Relaxed structures from a DFT study of atomic Si adsorbed on Mo(110) precovered with 16.9 Si per nm²

They can include metastable forms and reference structures, such as a clean host or a free molecule. Learned potentials proposed many of the starting structures, and made any amorphous part.

A slab (Mo64Si20), relaxed in rev-vdW-DF2 with the first 32 atoms held:
84
Lattice="10.9074 0 0 -3.6358 10.2836 0 0 0 22.5" pbc="T T F"
Mo 0 0 6
Mo 2.727 0 6
Mo 5.454 0 6
Mo 8.181 0 6
Mo -0.909 2.571 6
Mo 1.818 2.571 6
Mo 4.545 2.571 6
Mo 7.272 2.571 6
Mo -1.818 5.142 6
Mo 0.909 5.142 6
Mo 3.636 5.142 6
Mo 6.363 5.142 6
Mo -2.727 7.713 6
Mo 0 7.713 6
Mo 2.727 7.713 6
Mo 5.454 7.713 6
Mo 0.909 1.285 8.226
Mo 3.636 1.285 8.226
Mo 6.363 1.285 8.226
Mo 9.089 1.285 8.226
Mo 0 3.856 8.226
Mo 2.727 3.856 8.226
Mo 5.454 3.856 8.226
Mo 8.181 3.856 8.226
Mo -0.909 6.427 8.226
Mo 1.818 6.427 8.226
Mo 4.545 6.427 8.226
Mo 7.272 6.427 8.226
Mo -1.818 8.998 8.226
Mo 0.909 8.998 8.226
Mo 3.636 8.998 8.226
Mo 6.363 8.998 8.226
Mo -0.895 2.565 10.423
Mo 7.289 2.559 10.408
Mo 3.645 5.135 10.448
Mo -1.815 5.152 10.434
Mo 0.922 5.155 10.448
Mo 2.718 7.696 10.448
Mo 1.809 10.278 10.434
Mo 4.555 10.273 10.423
Mo -0.001 0.001 10.459
Mo 2.725 0.005 10.507
Mo 1.83 2.565 10.454
Mo 4.542 2.554 10.462
Mo 6.378 5.151 10.462
Mo -0.007 7.718 10.458
Mo 5.463 7.703 10.454
Mo 8.175 7.713 10.507
Mo 6.399 1.229 12.627
Mo 5.556 3.784 12.627
Mo 8.246 3.841 12.627
Mo 0.028 3.868 12.612
Mo 3.634 8.968 12.612
Mo 0.903 1.311 12.665
Mo 9.077 1.294 12.678
Mo 2.761 3.852 12.664
Mo -0.912 6.435 12.659
Mo 1.836 6.415 12.705
Mo 4.561 6.396 12.664
Mo -1.858 9.027 12.748
Mo 0.9 8.999 12.659
Mo 6.337 8.996 12.665
Mo 3.678 1.282 12.782
Mo 7.289 6.388 12.782
Si -0.356 7.964 14.64
Si 7.1 2.692 14.673
Si 1.276 3.036 14.75
Si 4.182 3.2 14.738
Si 5.649 5.274 14.738
Si 4.834 8.068 14.75
Si 5.256 0.24 14.753
Si 7.764 0.229 14.763
Si 10.363 0.385 14.788
Si 9.644 2.888 14.763
Si 8.797 5.248 14.753
Si 3.22 5.436 14.76
Si 0.288 5.453 14.759
Si 2.227 8.195 14.759
Si 2.062 0.638 14.851
Si 7.357 8.127 14.851
Si 3.855 1.441 16.288
Si 7.198 6.168 16.288
Si -1.79 8.978 16.264
Si 1.784 6.452 16.401

A slab (Mo64Si20), relaxed in rev-vdW-DF2 with the first 32 atoms held:
84
Lattice="10.9074 0 0 -3.6358 10.2836 0 0 0 22.5" pbc="T T F"
Mo 0 0 6
Mo 2.727 0 6
Mo 5.454 0 6
Mo 8.181 0 6
Mo -0.909 2.571 6
Mo 1.818 2.571 6
Mo 4.545 2.571 6
Mo 7.272 2.571 6
Mo -1.818 5.142 6
Mo 0.909 5.142 6
Mo 3.636 5.142 6
Mo 6.363 5.142 6
Mo -2.727 7.713 6
Mo 0 7.713 6
Mo 2.727 7.713 6
Mo 5.454 7.713 6
Mo 0.909 1.285 8.226
Mo 3.636 1.285 8.226
Mo 6.363 1.285 8.226
Mo 9.089 1.285 8.226
Mo 0 3.856 8.226
Mo 2.727 3.856 8.226
Mo 5.454 3.856 8.226
Mo 8.181 3.856 8.226
Mo -0.909 6.427 8.226
Mo 1.818 6.427 8.226
Mo 4.545 6.427 8.226
Mo 7.272 6.427 8.226
Mo -1.818 8.998 8.226
Mo 0.909 8.998 8.226
Mo 3.636 8.998 8.226
Mo 6.363 8.998 8.226
Mo -0.896 2.561 10.421
Mo 7.289 2.558 10.404
Mo 0.921 5.141 10.434
Mo 3.645 5.135 10.434
Mo -1.812 5.151 10.436
Mo 6.376 5.157 10.447
Mo 2.717 7.703 10.435
Mo 1.812 10.28 10.435
Mo 4.56 10.274 10.418
Mo 0.013 0 10.486
Mo 2.727 0.002 10.525
Mo 1.829 2.562 10.461
Mo 4.542 2.557 10.463
Mo -2.731 7.721 10.521
Mo -0.014 7.713 10.464
Mo 5.456 7.708 10.463
Mo 6.4 1.241 12.606
Mo 5.56 3.828 12.614
Mo 8.223 3.833 12.601
Mo 0.007 3.865 12.623
Mo 4.537 6.415 12.637
Mo 0.936 8.979 12.647
Mo 3.634 8.984 12.628
Mo 0.917 1.317 12.668
Mo 9.072 1.284 12.676
Mo 2.771 3.85 12.651
Mo -0.926 6.421 12.665
Mo 1.832 6.408 12.681
Mo 6.349 9 12.668
Mo 3.704 1.275 12.801
Mo 7.277 6.391 12.76
Mo -1.799 9.006 12.85
Si 5.311 0.115 14.707
Si 7.11 2.7 14.658
Si 9.666 2.87 14.719
Si 1.331 3.1 14.729
Si 4.297 3.183 14.68
Si 8.656 5.206 14.726
Si -0.2 7.921 14.698
Si 7.758 0.261 14.784
Si 10.343 0.384 14.811
Si 2.909 5.359 14.848
Si 5.385 5.407 14.793
Si 0.135 5.502 14.829
Si 2.317 7.973 14.768
Si 4.831 8.077 14.758
Si 7.36 8.096 14.847
Si 2.042 0.678 14.862
Si 3.906 1.415 16.19
Si -1.776 8.99 16.175
Si 7.088 6.141 16.279
Si 1.427 4.619 16.639

A slab (Mo64Si20), relaxed in rev-vdW-DF2 with the first 32 atoms held:
84
Lattice="10.9074 0 0 -3.6358 10.2836 0 0 0 22.5" pbc="T T F"
Mo 0 0 6
Mo 2.727 0 6
Mo 5.454 0 6
Mo 8.181 0 6
Mo -0.909 2.571 6
Mo 1.818 2.571 6
Mo 4.545 2.571 6
Mo 7.272 2.571 6
Mo -1.818 5.142 6
Mo 0.909 5.142 6
Mo 3.636 5.142 6
Mo 6.363 5.142 6
Mo -2.727 7.713 6
Mo 0 7.713 6
Mo 2.727 7.713 6
Mo 5.454 7.713 6
Mo 0.909 1.285 8.226
Mo 3.636 1.285 8.226
Mo 6.363 1.285 8.226
Mo 9.089 1.285 8.226
Mo 0 3.856 8.226
Mo 2.727 3.856 8.226
Mo 5.454 3.856 8.226
Mo 8.181 3.856 8.226
Mo -0.909 6.427 8.226
Mo 1.818 6.427 8.226
Mo 4.545 6.427 8.226
Mo 7.272 6.427 8.226
Mo -1.818 8.998 8.226
Mo 0.909 8.998 8.226
Mo 3.636 8.998 8.226
Mo 6.363 8.998 8.226
Mo 5.45 0.005 10.438
Mo -0.9 2.554 10.432
Mo 1.829 2.558 10.443
Mo 7.278 2.567 10.425
Mo 0.909 5.143 10.43
Mo 3.637 5.141 10.426
Mo 9.084 5.145 10.439
Mo 2.725 7.712 10.43
Mo 5.47 7.707 10.443
Mo 4.563 10.281 10.433
Mo 4.54 2.555 10.459
Mo 6.376 5.151 10.459
Mo -2.723 7.711 10.527
Mo -0.009 7.72 10.46
Mo -3.618 10.271 10.471
Mo -0.906 10.28 10.526
Mo 6.398 1.274 12.631
Mo 0.013 3.85 12.615
Mo 5.472 3.842 12.636
Mo 8.203 3.826 12.63
Mo 2.722 3.859 12.639
Mo 4.539 6.429 12.639
Mo 3.647 8.988 12.615
Mo 0.926 1.289 12.65
Mo 9.092 1.284 12.674
Mo -0.891 6.393 12.676
Mo 1.823 6.424 12.664
Mo 0.946 8.992 12.677
Mo 6.363 8.979 12.65
Mo 3.692 1.28 12.775
Mo 7.295 6.376 12.776
Mo -1.758 8.955 12.845
Si 10.592 0.222 14.667
Si 7.684 0.27 14.71
Si 6.882 2.848 14.688
Si 9.581 2.947 14.711
Si 1.266 3.072 14.737
Si 4.032 3.267 14.748
Si 5.535 5.392 14.747
Si -0.218 7.866 14.745
Si 4.798 8.066 14.736
Si 5.261 0.233 14.76
Si 2.141 0.706 14.847
Si 8.805 5.243 14.757
Si 0.382 5.473 14.829
Si 3.01 5.583 14.779
Si 7.318 8.027 14.847
Si 2.239 8.098 14.828
Si -1.848 9.018 16.143
Si 3.9 1.489 16.314
Si 7.168 6.107 16.313
Si 9.191 1.212 16.372

A slab (Mo64Si20), relaxed in rev-vdW-DF2 with the first 32 atoms held:
84
Lattice="10.9074 0 0 -3.6358 10.2836 0 0 0 22.5" pbc="T T F"
Mo 0 0 6
Mo 2.727 0 6
Mo 5.454 0 6
Mo 8.181 0 6
Mo -0.909 2.571 6
Mo 1.818 2.571 6
Mo 4.545 2.571 6
Mo 7.272 2.571 6
Mo -1.818 5.142 6
Mo 0.909 5.142 6
Mo 3.636 5.142 6
Mo 6.363 5.142 6
Mo -2.727 7.713 6
Mo 0 7.713 6
Mo 2.727 7.713 6
Mo 5.454 7.713 6
Mo 0.909 1.285 8.226
Mo 3.636 1.285 8.226
Mo 6.363 1.285 8.226
Mo 9.089 1.285 8.226
Mo 0 3.856 8.226
Mo 2.727 3.856 8.226
Mo 5.454 3.856 8.226
Mo 8.181 3.856 8.226
Mo -0.909 6.427 8.226
Mo 1.818 6.427 8.226
Mo 4.545 6.427 8.226
Mo 7.272 6.427 8.226
Mo -1.818 8.998 8.226
Mo 0.909 8.998 8.226
Mo 3.636 8.998 8.226
Mo 6.363 8.998 8.226
Mo -0.896 2.565 10.412
Mo 7.282 2.566 10.411
Mo 0.911 5.146 10.424
Mo 3.645 5.133 10.433
Mo -1.821 5.152 10.438
Mo 2.724 7.702 10.414
Mo 1.812 10.282 10.435
Mo 4.562 10.275 10.414
Mo 2.728 -0.001 10.526
Mo 1.827 2.557 10.455
Mo 4.54 2.558 10.472
Mo 6.374 5.15 10.467
Mo -2.728 7.715 10.536
Mo -0.019 7.725 10.461
Mo 5.469 7.711 10.454
Mo -3.623 10.271 10.483
Mo 0.924 1.298 12.642
Mo 6.385 1.258 12.599
Mo 8.229 3.836 12.614
Mo 0.012 3.864 12.627
Mo 2.733 3.859 12.626
Mo 1.828 6.422 12.644
Mo 4.557 6.4 12.625
Mo 3.622 8.983 12.603
Mo 9.07 1.312 12.661
Mo 5.518 3.81 12.682
Mo -0.883 6.41 12.66
Mo 0.937 8.997 12.657
Mo 6.353 8.995 12.656
Mo 3.687 1.28 12.819
Mo 7.308 6.372 12.795
Mo -1.771 8.97 12.908
Si 5.31 0.211 14.729
Si 7.779 0.225 14.668
Si 10.403 0.457 14.691
Si 7.084 2.696 14.675
Si 4.019 3.298 14.749
Si 8.857 5.212 14.724
Si -0.148 7.839 14.738
Si 4.779 7.994 14.662
Si 9.613 2.876 14.765
Si 1.261 3.082 14.752
Si 5.529 5.356 14.76
Si 0.407 5.47 14.81
Si 2.987 5.582 14.766
Si 2.279 8.101 14.789
Si 7.435 8.065 14.833
Si 2.051 0.685 14.874
Si -1.728 8.964 16.145
Si 3.895 1.464 16.222
Si 7.203 6.123 16.238
Si 5.675 9.422 16.455
